Relaxed structures: I4/m Zr5Te4(100) on P4mm PbTiO3(100)

2 cells of Zr5Te4(100) on 5 of PbTiO3(100), with [001] along [010]; the film is strained by +0.7% and −4.4% in the plane and +2.4% along its normal. The learned potential PET-MAD placed the film on the substrate, for up to three pairs of terminations. DFT then relaxed up to 6 Å on each side of the interface, with the rest of the substrate held and the rest of the film rigid, and the same atoms of each slab alone.

The interface (75 O, 25 Pb, 24 Te, 25 Ti and 30 Zr atoms), relaxed in r2SCAN+rVV10:
179
Lattice="3.8953 0 0 0 20.6647 0 0 0 51.2" pbc="T T F"
O 1.945 2.581 6.889
Pb 0.01 3.959 6.9
O 1.945 6.714 6.889
Pb 0.01 8.092 6.9
O 1.945 10.847 6.889
Pb 0.01 12.225 6.9
O 1.945 14.98 6.889
Pb 0.01 16.358 6.9
O 1.945 19.113 6.889
Pb 0.01 20.491 6.9
O 1.941 0.439 8.749
Ti 1.952 2.214 8.736
O 1.941 4.572 8.749
Ti 1.952 6.347 8.736
O 1.941 8.704 8.749
Ti 1.952 10.479 8.736
O 1.941 12.838 8.749
Ti 1.952 14.613 8.736
O 1.941 16.97 8.749
Ti 1.952 18.745 8.736
O 3.893 2.579 8.768
O 3.893 6.712 8.768
O 3.893 10.844 8.768
O 3.893 14.977 8.768
O 3.893 19.11 8.768
O 1.944 2.558 10.74
O 1.944 6.691 10.74
O 1.944 10.824 10.74
O 1.944 14.957 10.74
O 1.944 19.09 10.74
Pb 0.008 4.118 10.764
Pb 0.008 8.251 10.764
Pb 0.008 12.384 10.764
Pb 0.008 16.517 10.764
Pb 0.008 20.65 10.764
O 1.948 0.443 12.674
Ti 1.948 2.231 12.674
O 0 2.542 12.674
O 1.948 4.576 12.674
Ti 1.948 6.364 12.674
O 0 6.676 12.674
O 1.948 8.709 12.674
Ti 1.948 10.496 12.674
O 0 10.808 12.674
O 1.948 12.842 12.674
Ti 1.948 14.629 12.674
O 0 14.941 12.674
O 1.948 16.975 12.674
Ti 1.948 18.762 12.674
O 0 19.074 12.674
Pb 0 0.016 14.622
O 1.948 2.542 14.622
Pb 0 4.149 14.622
O 1.948 6.676 14.622
Pb 0 8.282 14.622
O 1.948 10.808 14.622
Pb 0 12.415 14.622
O 1.948 14.941 14.622
Pb 0 16.548 14.622
O 1.948 19.074 14.622
O 1.948 0.443 16.57
Ti 1.948 2.231 16.57
O 0 2.542 16.57
O 1.948 4.576 16.57
Ti 1.948 6.364 16.57
O 0 6.676 16.57
O 1.948 8.709 16.57
Ti 1.948 10.496 16.57
O 0 10.808 16.57
O 1.948 12.842 16.57
Ti 1.948 14.629 16.57
O 0 14.941 16.57
O 1.948 16.975 16.57
Ti 1.948 18.762 16.57
O 0 19.074 16.57
Pb 0 0.016 18.517
O 1.948 2.542 18.517
Pb 0 4.149 18.517
O 1.948 6.676 18.517
Pb 0 8.282 18.517
O 1.948 10.808 18.517
Pb 0 12.415 18.517
O 1.948 14.941 18.517
Pb 0 16.548 18.517
O 1.948 19.074 18.517
Ti 1.938 2.245 20.407
Ti 1.944 6.409 20.431
Ti 1.948 10.414 20.424
O 3.895 10.797 20.44
O 1.949 0.462 20.465
O 3.893 2.57 20.461
O 1.951 4.598 20.47
O 0.002 6.638 20.477
O 1.948 8.652 20.453
O 1.947 12.906 20.505
Ti 1.947 14.672 20.452
Ti 1.942 18.795 20.516
O 0.006 19.069 20.465
O 3.895 15.023 20.552
O 1.948 16.989 20.577
Pb 3.858 4.286 22.297
Pb 3.85 0.104 22.394
O 1.957 2.605 22.384
O 1.944 10.744 22.361
Pb 3.894 12.36 22.376
Pb 3.888 16.614 22.398
O 1.978 19.089 22.428
O 1.956 6.553 22.49
O 1.948 14.997 22.536
Pb 0.004 8.33 22.743
Ti 1.842 2.494 24.198
Ti 1.951 10.501 24.226
O 3.891 10.699 24.187
O 0.037 19.177 24.228
O 1.978 0.574 24.344
O 0.039 2.573 24.323
Ti 1.953 6.293 24.292
O 1.946 12.721 24.305
Ti 1.941 14.45 24.306
O 1.976 4.519 24.426
O 1.952 8.707 24.365
O 0.013 6.619 24.488
Ti 1.877 19.414 24.455
O 0.003 14.901 24.554
O 1.996 18.676 26.135
Te 0.063 0.878 27.233
Te 0.077 11.258 27.216
Zr 2.012 19.448 27.921
Zr 2.023 9.37 28.235
Zr 2.012 2.148 28.984
Zr 2.022 12.547 28.974
Te 0.073 7.602 29.549
Te 0.066 17.913 29.544
Zr 0.067 0.26 30.232
Zr 0.073 10.628 30.225
Te 0.066 3.29 30.8
Te 0.073 13.672 30.787
Zr 2.017 8.563 31.574
Zr 2.015 18.903 31.595
Zr 2.015 1.656 32.285
Zr 2.019 12.002 32.257
Te 2.019 5.939 32.7
Te 2.019 16.274 32.692
Te 0.068 10.008 33.233
Te 0.068 20.341 33.233
Zr 0.071 4.008 33.643
Zr 0.071 14.34 33.643
Zr 0.071 7.362 34.328
Zr 0.071 17.694 34.328
Te 2.017 2.403 35.143
Te 2.017 12.735 35.143
Zr 2.019 5.391 35.721
Zr 2.019 15.723 35.721
Te 2.019 8.382 36.297
Te 2.019 18.715 36.297
Zr 0.067 3.414 37.119
Zr 0.067 13.747 37.119
Zr 0.07 6.777 37.802
Zr 0.07 17.11 37.802
Te 0.071 0.774 38.209
Te 0.071 11.107 38.209
Te 2.015 4.839 38.738
Te 2.015 15.171 38.738
Zr 2.02 9.129 39.185
Zr 2.02 19.462 39.185
Zr 2.02 2.216 39.883
Zr 2.02 12.548 39.883
Te 0.07 7.465 40.677
Te 0.07 17.797 40.677
Zr 0.071 0.182 41.211
Zr 0.071 10.515 41.211
Te 0.071 3.211 41.888
Te 0.071 13.543 41.888
Zr 2.017 8.631 42.509
Zr 2.017 18.964 42.509
Zr 2.017 1.44 43.156
Zr 2.017 11.772 43.156
Te 0.07 9.91 44.289
Te 0.07 20.242 44.289

The strained slab of I4/m Zr5Te4(100) alone (24 Te and 30 Zr atoms), relaxed in r2SCAN+rVV10:
54
Lattice="3.8953 0 0 0 20.6647 0 0 0 30.24" pbc="T T F"
Te 0.065 0.858 6.581
Te 0.065 11.19 6.581
Zr 2.012 9.335 7.692
Zr 2.012 19.668 7.692
Zr 2.012 2.162 8.346
Zr 2.012 12.494 8.346
Te 0.065 7.57 8.993
Te 0.065 17.902 8.993
Zr 0.065 0.276 9.624
Zr 0.065 10.608 9.624
Te 0.065 3.309 10.171
Te 0.065 13.642 10.171
Zr 2.012 8.534 10.998
Zr 2.012 18.866 10.998
Zr 2.012 1.664 11.655
Zr 2.012 11.996 11.655
Te 2.015 5.92 12.107
Te 2.015 16.252 12.107
Te 0.064 9.992 12.631
Te 0.064 20.324 12.631
Zr 0.068 3.991 13.041
Zr 0.068 14.324 13.041
Zr 0.068 7.346 13.726
Zr 0.068 17.678 13.726
Te 2.013 2.386 14.541
Te 2.013 12.719 14.541
Zr 2.015 5.375 15.12
Zr 2.015 15.707 15.12
Te 2.016 8.366 15.696
Te 2.016 18.698 15.696
Zr 0.063 3.398 16.517
Zr 0.063 13.73 16.517
Zr 0.066 6.761 17.2
Zr 0.066 17.093 17.2
Te 0.067 0.758 17.608
Te 0.067 11.09 17.608
Te 2.011 4.822 18.136
Te 2.011 15.155 18.136
Zr 2.017 9.113 18.583
Zr 2.017 19.445 18.583
Zr 2.016 2.199 19.281
Zr 2.016 12.532 19.281
Te 0.066 7.449 20.075
Te 0.066 17.781 20.075
Zr 0.067 0.166 20.609
Zr 0.067 10.498 20.609
Te 0.067 3.195 21.286
Te 0.067 13.527 21.286
Zr 2.013 8.615 21.907
Zr 2.013 18.947 21.907
Zr 2.013 1.424 22.554
Zr 2.013 11.756 22.554
Te 0.067 9.893 23.687
Te 0.067 20.226 23.687

The interface (75 O, 25 Pb, 24 Te, 25 Ti and 30 Zr atoms), relaxed in r2SCAN+rVV10:
179
Lattice="3.8953 0 0 0 20.6647 0 0 0 51.2" pbc="T T F"
O 0.003 2.51 6.768
O 0.003 6.643 6.768
O 0.003 10.776 6.768
O 0.003 14.909 6.768
O 0.003 19.042 6.768
O 1.948 0.468 6.878
O 1.948 4.601 6.878
O 1.948 8.734 6.878
O 1.948 12.867 6.878
O 1.948 16.999 6.878
Ti 1.946 2.236 6.957
Ti 1.946 6.369 6.957
Ti 1.946 10.502 6.957
Ti 1.946 14.635 6.957
Ti 1.946 18.768 6.957
Pb 0 0.076 8.621
Pb 0 4.209 8.621
Pb 0 8.342 8.621
Pb 0 12.475 8.621
Pb 0 16.608 8.621
O 1.948 2.512 8.767
O 1.948 6.645 8.767
O 1.948 10.778 8.767
O 1.948 14.911 8.767
O 1.948 19.044 8.767
O 1.946 0.462 10.732
O 0.001 2.549 10.729
O 1.946 4.594 10.732
O 0.001 6.682 10.729
O 1.946 8.727 10.732
O 0.001 10.815 10.729
O 1.946 12.86 10.732
O 0.001 14.948 10.729
O 1.946 16.993 10.732
O 0.001 19.081 10.729
Ti 1.941 2.227 10.752
Ti 1.941 6.36 10.752
Ti 1.941 10.492 10.752
Ti 1.941 14.626 10.752
Ti 1.941 18.758 10.752
Pb 0 0.016 12.666
O 1.948 2.542 12.666
Pb 0 4.149 12.666
O 1.948 6.676 12.666
Pb 0 8.282 12.666
O 1.948 10.808 12.666
Pb 0 12.415 12.666
O 1.948 14.941 12.666
Pb 0 16.548 12.666
O 1.948 19.074 12.666
O 1.948 0.443 14.613
Ti 1.948 2.231 14.613
O 0 2.542 14.613
O 1.948 4.576 14.613
Ti 1.948 6.364 14.613
O 0 6.676 14.613
O 1.948 8.709 14.613
Ti 1.948 10.496 14.613
O 0 10.808 14.613
O 1.948 12.842 14.613
Ti 1.948 14.629 14.613
O 0 14.941 14.613
O 1.948 16.975 14.613
Ti 1.948 18.762 14.613
O 0 19.074 14.613
Pb 0 0.016 16.561
O 1.948 2.542 16.561
Pb 0 4.149 16.561
O 1.948 6.676 16.561
Pb 0 8.282 16.561
O 1.948 10.808 16.561
Pb 0 12.415 16.561
O 1.948 14.941 16.561
Pb 0 16.548 16.561
O 1.948 19.074 16.561
O 1.948 0.443 18.509
Ti 1.948 2.231 18.509
O 0 2.542 18.509
O 1.948 4.576 18.509
Ti 1.948 6.364 18.509
O 0 6.676 18.509
O 1.948 8.709 18.509
Ti 1.948 10.496 18.509
O 0 10.808 18.509
O 1.948 12.842 18.509
Ti 1.948 14.629 18.509
O 0 14.941 18.509
O 1.948 16.975 18.509
Ti 1.948 18.762 18.509
O 0 19.074 18.509
O 1.949 2.56 20.444
Pb 0.001 4.131 20.418
O 1.948 6.677 20.441
Pb 0.001 8.245 20.422
O 1.948 10.83 20.444
Pb 0 12.397 20.42
Pb 0.001 16.522 20.426
O 1.947 19.084 20.437
Pb 3.893 20.66 20.417
O 1.948 14.946 20.452
O 1.952 0.445 22.421
Ti 1.949 2.227 22.444
O 0.002 2.579 22.421
O 0 6.688 22.397
O 1.947 8.698 22.42
Ti 1.948 10.48 22.433
O 0 10.846 22.41
O 0 14.979 22.432
O 1.945 16.958 22.446
Ti 1.945 18.742 22.428
O 3.894 19.106 22.39
O 1.947 4.553 22.453
Ti 1.949 6.335 22.45
O 1.948 12.838 22.459
Ti 1.949 14.619 22.459
O 1.951 2.561 24.305
Pb 0.007 3.947 24.303
O 1.947 6.703 24.291
Pb 0.001 8.119 24.257
O 1.947 10.821 24.288
Pb 3.895 12.205 24.299
O 1.949 14.98 24.314
Pb 0.007 16.355 24.307
O 1.945 19.121 24.262
Pb 3.885 20.526 24.255
Te 1.946 9.101 27.341
Te 1.944 19.327 27.345
Zr 3.893 7.209 28.393
Zr 3.892 17.479 28.408
Zr 3.893 0.002 29.07
Zr 3.893 10.38 29.091
Te 1.945 5.433 29.687
Te 1.945 15.729 29.723
Zr 1.946 8.46 30.352
Zr 1.945 18.767 30.358
Te 1.945 1.149 30.891
Te 1.946 11.501 30.912
Zr 3.893 6.385 31.707
Zr 3.892 16.707 31.727
Zr 3.893 9.831 32.38
Zr 3.893 20.16 32.377
Te 0 3.764 32.827
Te 0 14.091 32.836
Te 1.944 7.832 33.355
Te 1.944 18.164 33.355
Zr 1.948 1.831 33.765
Zr 1.948 12.163 33.765
Zr 1.948 5.185 34.45
Zr 1.948 15.518 34.45
Te 3.893 0.226 35.265
Te 3.893 10.558 35.265
Zr 3.895 3.214 35.844
Zr 3.895 13.546 35.844
Te 0 6.205 36.42
Te 0 16.538 36.42
Zr 1.944 1.238 37.242
Zr 1.944 11.57 37.242
Zr 1.946 4.601 37.924
Zr 1.946 14.933 37.924
Te 1.947 8.93 38.332
Te 1.947 19.262 38.332
Te 3.891 2.662 38.86
Te 3.891 12.994 38.86
Zr 0.001 6.952 39.308
Zr 0.001 17.285 39.308
Zr 0.001 0.039 40.006
Zr 0.001 10.371 40.006
Te 1.946 5.288 40.799
Te 1.946 15.621 40.799
Zr 1.947 8.338 41.333
Zr 1.947 18.671 41.333
Te 1.947 1.034 42.01
Te 1.947 11.367 42.01
Zr 3.893 6.455 42.631
Zr 3.893 16.787 42.631
Zr 3.893 9.596 43.279
Zr 3.893 19.928 43.279
Te 1.947 7.733 44.412
Te 1.947 18.066 44.412
